Relaxed surfaces of RuIr3Sn8 (Pm-3m)

Miller indices refer to the conventional cell with roughly a = 6.3 Å. A slab's termination, or an adsorbate's site, needn't be the most stable one. Unless it was free, the lattice is the bulk crystal's, which may come from another functional.

A (111) slab with C added as an adsorbate (1 C, 6 Ir, 2 Ru and 16 Sn atoms), relaxed in r2SCAN with the first 12 atoms held:
25
Lattice="8.9946 0 0 4.4973 7.7896 0 0 0 19.9541" pbc="T T F"
Sn 0 0 6.006
Sn 4.497 0.01 6.001
Sn 2.258 3.89 6.001
Sn 6.737 3.89 6.001
Ru 8.995 5.193 6.895
Ir 2.254 1.301 6.96
Ir 6.741 1.301 6.96
Ir 4.497 5.187 6.96
Sn 8.995 2.615 7.793
Sn 6.762 6.482 7.793
Sn 11.228 6.482 7.793
Sn 4.497 2.597 7.86
Sn 9.014 5.204 9.523
Sn 2.23 1.288 9.679
Sn 6.701 1.336 9.686
Sn 4.508 5.136 9.686
Ir 8.975 2.595 10.507
Ir 6.734 6.475 10.507
Ir 11.232 6.485 10.506
Ru 4.502 2.6 10.877
Sn 11.139 3.928 11.486
Sn 8.972 7.683 11.486
Sn 13.453 7.767 11.453
Sn 7.059 4.076 11.683
C 5.217 3.012 12.383

A (111) slab with C added as an adsorbate (1 C, 6 Ir, 2 Ru and 16 Sn atoms), relaxed in r2SCAN with the first 12 atoms held:
25
Lattice="8.9946 0 0 4.4973 7.7896 0 0 0 19.9541" pbc="T T F"
Sn 0 0 6.006
Sn 4.497 0.01 6.001
Sn 2.258 3.89 6.001
Sn 6.737 3.89 6.001
Ru 8.995 5.193 6.895
Ir 2.254 1.301 6.96
Ir 6.741 1.301 6.96
Ir 4.497 5.187 6.96
Sn 8.995 2.615 7.793
Sn 6.762 6.482 7.793
Sn 11.228 6.482 7.793
Sn 4.497 2.597 7.86
Sn 9.155 5.286 9.462
Sn 2.057 1.188 9.709
Sn 6.64 1.317 9.68
Sn 4.461 5.092 9.68
Ru 4.261 2.46 10.543
Ir 11.265 6.504 10.49
Ir 8.698 2.833 10.606
Ir 6.802 6.116 10.606
C 7.598 4.387 10.881
Sn 11.123 3.862 11.431
Sn 8.906 7.702 11.431
Sn 13.457 7.769 11.476
Sn 6.051 3.494 12.231

A (111) slab with C added as an adsorbate (1 C, 6 Ir, 2 Ru and 16 Sn atoms), relaxed in r2SCAN with the first 12 atoms held:
25
Lattice="8.9946 0 0 4.4973 7.7896 0 0 0 19.9541" pbc="T T F"
Sn 0 0 6.006
Sn 4.497 0.01 6.001
Sn 2.258 3.89 6.001
Sn 6.737 3.89 6.001
Ru 8.995 5.193 6.895
Ir 2.254 1.301 6.96
Ir 6.741 1.301 6.96
Ir 4.497 5.187 6.96
Sn 8.995 2.615 7.793
Sn 6.762 6.482 7.793
Sn 11.228 6.482 7.793
Sn 4.497 2.597 7.86
Sn 8.995 5.193 9.53
Sn 2.29 1.322 9.693
Sn 6.704 1.322 9.693
Sn 4.497 5.145 9.693
Ir 8.995 2.602 10.504
Ir 6.75 6.489 10.504
Ir 11.239 6.489 10.504
Ru 4.497 2.597 11.059
Sn 0 0 11.438
Sn 6.883 3.974 11.512
Sn 11.107 3.974 11.512
Sn 8.995 7.632 11.512
C 4.497 2.597 12.758

A (111) slab (6 Ir, 2 Ru and 16 Sn atoms), relaxed in r2SCAN with the first 12 atoms held:
24
Lattice="8.9946 0 0 4.4973 7.7896 0 0 0 19.9541" pbc="T T F"
Sn 0 0 6.006
Sn 4.497 0.01 6.001
Sn 2.258 3.89 6.001
Sn 6.737 3.89 6.001
Ru 8.995 5.193 6.895
Ir 2.254 1.301 6.96
Ir 6.741 1.301 6.96
Ir 4.497 5.187 6.96
Sn 8.995 2.615 7.793
Sn 6.762 6.482 7.793
Sn 11.228 6.482 7.793
Sn 4.497 2.597 7.86
Sn 8.996 5.194 9.589
Sn 2.264 1.307 9.655
Sn 6.735 1.307 9.655
Sn 4.5 5.179 9.655
Ir 8.998 2.605 10.497
Ir 6.755 6.49 10.497
Ir 11.24 6.489 10.496
Ru 4.5 2.598 10.555
Sn 0.002 0.001 11.456
Sn 6.757 3.901 11.461
Sn 11.237 3.901 11.459
Sn 8.997 7.781 11.459

A (111) slab with CH3 added as an adsorbate (1 C, 3 H, 6 Ir, 2 Ru and 16 Sn atoms), relaxed in r2SCAN with the first 12 atoms held:
28
Lattice="8.9946 0 0 4.4973 7.7896 0 0 0 19.9541" pbc="T T F"
Sn 0 0 6.006
Sn 4.497 0.01 6.001
Sn 2.258 3.89 6.001
Sn 6.737 3.89 6.001
Ru 8.995 5.193 6.895
Ir 2.254 1.301 6.96
Ir 6.741 1.301 6.96
Ir 4.497 5.187 6.96
Sn 8.995 2.615 7.793
Sn 6.762 6.482 7.793
Sn 11.228 6.482 7.793
Sn 4.497 2.597 7.86
Sn 8.995 5.193 9.59
Sn 2.268 1.309 9.668
Sn 6.728 1.309 9.669
Sn 4.498 5.171 9.669
Ru 4.499 2.597 10.545
Ir 8.995 2.598 10.474
Ir 6.748 6.49 10.474
Ir 11.242 6.49 10.475
Sn 0.001 0 11.45
Sn 6.772 3.909 11.433
Sn 11.218 3.91 11.434
Sn 8.995 7.76 11.433
C 0.009 0.002 13.628
H 0.904 0.518 13.969
H 8.11 0.518 13.975
H 4.508 6.759 13.973

A (111) slab with CH3 added as an adsorbate (1 C, 3 H, 6 Ir, 2 Ru and 16 Sn atoms), relaxed in r2SCAN with the first 12 atoms held:
28
Lattice="8.9946 0 0 4.4973 7.7896 0 0 0 19.9541" pbc="T T F"
Sn 0 0 6.006
Sn 4.497 0.01 6.001
Sn 2.258 3.89 6.001
Sn 6.737 3.89 6.001
Ru 8.995 5.193 6.895
Ir 2.254 1.301 6.96
Ir 6.741 1.301 6.96
Ir 4.497 5.187 6.96
Sn 8.995 2.615 7.793
Sn 6.762 6.482 7.793
Sn 11.228 6.482 7.793
Sn 4.497 2.597 7.86
Sn 6.734 1.305 9.59
Sn 8.935 5.227 9.599
Sn 2.262 1.234 9.659
Sn 4.56 5.214 9.659
Ir 8.999 2.602 10.506
Ir 11.24 6.485 10.506
Ru 4.494 2.598 10.566
Ir 6.755 6.486 10.829
Sn 11.242 3.895 11.373
Sn 4.596 0.051 11.454
Sn 8.906 0.051 11.451
Sn 6.751 3.783 11.454
C 6.786 6.466 13.025
H 5.908 5.96 13.432
H 7.666 5.957 13.422
H 6.789 7.479 13.433

A (111) slab (6 Ir, 2 Ru and 16 Sn atoms), relaxed in HSE06+D4 with the first 12 atoms held:
24
Lattice="8.9946 0 0 4.4973 7.7896 0 0 0 19.9541" pbc="T T F"
Sn 0 0 6.006
Sn 4.497 0.01 6.001
Sn 2.258 3.89 6.001
Sn 6.737 3.89 6.001
Ru 8.995 5.193 6.895
Ir 2.254 1.301 6.96
Ir 6.741 1.301 6.96
Ir 4.497 5.187 6.96
Sn 8.995 2.615 7.793
Sn 6.762 6.482 7.793
Sn 11.228 6.482 7.793
Sn 4.497 2.597 7.86
Sn 2.262 1.306 9.621
Sn 6.733 1.306 9.621
Sn 4.497 5.178 9.621
Sn 8.995 5.193 9.551
Ru 4.497 2.597 10.521
Ir 8.995 2.605 10.458
Ir 6.753 6.487 10.458
Ir 11.236 6.487 10.458
Sn 0 0 11.363
Sn 6.753 3.899 11.367
Sn 11.236 3.899 11.367
Sn 8.995 7.782 11.367

A (111) slab with C added as an adsorbate (1 C, 6 Ir, 2 Ru and 16 Sn atoms), relaxed in HSE06+D4 with the first 12 atoms held:
25
Lattice="8.9946 0 0 4.4973 7.7896 0 0 0 19.9541" pbc="T T F"
Sn 0 0 6.006
Sn 4.497 0.01 6.001
Sn 2.258 3.89 6.001
Sn 6.737 3.89 6.001
Ru 8.995 5.193 6.895
Ir 2.254 1.301 6.96
Ir 6.741 1.301 6.96
Ir 4.497 5.187 6.96
Sn 8.995 2.615 7.793
Sn 6.762 6.482 7.793
Sn 11.228 6.482 7.793
Sn 4.497 2.597 7.86
Sn 9.168 5.293 9.422
Sn 6.637 1.314 9.637
Sn 4.456 5.09 9.637
Sn 2.058 1.188 9.653
Ru 4.237 2.446 10.5
Ir 11.263 6.503 10.463
Ir 8.688 2.828 10.56
Ir 6.794 6.11 10.56
C 7.629 4.405 10.785
Sn 11.116 3.848 11.34
Sn 8.891 7.703 11.34
Sn 13.465 7.774 11.361
Sn 6.064 3.501 12.079

A (111) slab with C added as an adsorbate (1 C, 6 Ir, 2 Ru and 16 Sn atoms), relaxed in HSE06+D4 with the first 12 atoms held:
25
Lattice="8.9946 0 0 4.4973 7.7896 0 0 0 19.9541" pbc="T T F"
Sn 0 0 6.006
Sn 4.497 0.01 6.001
Sn 2.258 3.89 6.001
Sn 6.737 3.89 6.001
Ru 8.995 5.193 6.895
Ir 2.254 1.301 6.96
Ir 6.741 1.301 6.96
Ir 4.497 5.187 6.96
Sn 8.995 2.615 7.793
Sn 6.762 6.482 7.793
Sn 11.228 6.482 7.793
Sn 4.497 2.597 7.86
Sn 9.023 5.209 9.48
Sn 2.231 1.288 9.629
Sn 6.698 1.346 9.644
Sn 4.515 5.128 9.644
Ir 8.981 2.594 10.485
Ir 6.736 6.481 10.485
Ir 11.235 6.486 10.482
Ru 4.504 2.6 10.828
Sn 13.454 7.768 11.323
Sn 11.149 3.921 11.393
Sn 8.97 7.694 11.393
Sn 7.066 4.079 11.593
C 5.24 3.026 12.293

A (111) slab with CH3 added as an adsorbate (1 C, 3 H, 6 Ir, 2 Ru and 16 Sn atoms), relaxed in HSE06+D4 with the first 12 atoms held:
28
Lattice="8.9946 0 0 4.4973 7.7896 0 0 0 19.9541" pbc="T T F"
Sn 0 0 6.006
Sn 4.497 0.01 6.001
Sn 2.258 3.89 6.001
Sn 6.737 3.89 6.001
Ru 8.995 5.193 6.895
Ir 2.254 1.301 6.96
Ir 6.741 1.301 6.96
Ir 4.497 5.187 6.96
Sn 8.995 2.615 7.793
Sn 6.762 6.482 7.793
Sn 11.228 6.482 7.793
Sn 4.497 2.597 7.86
Sn 8.993 5.192 9.546
Sn 2.267 1.309 9.634
Sn 6.729 1.308 9.634
Sn 4.497 5.174 9.634
Ir 8.995 2.601 10.432
Ir 6.75 6.49 10.432
Ir 11.237 6.488 10.43
Ru 4.498 2.597 10.51
Sn 0.001 0 11.348
Sn 6.771 3.909 11.343
Sn 11.218 3.909 11.343
Sn 8.994 7.761 11.343
C 13.466 7.776 13.511
H 8.069 0.499 13.845
H 4.464 6.741 13.847
H 0.862 0.498 13.874
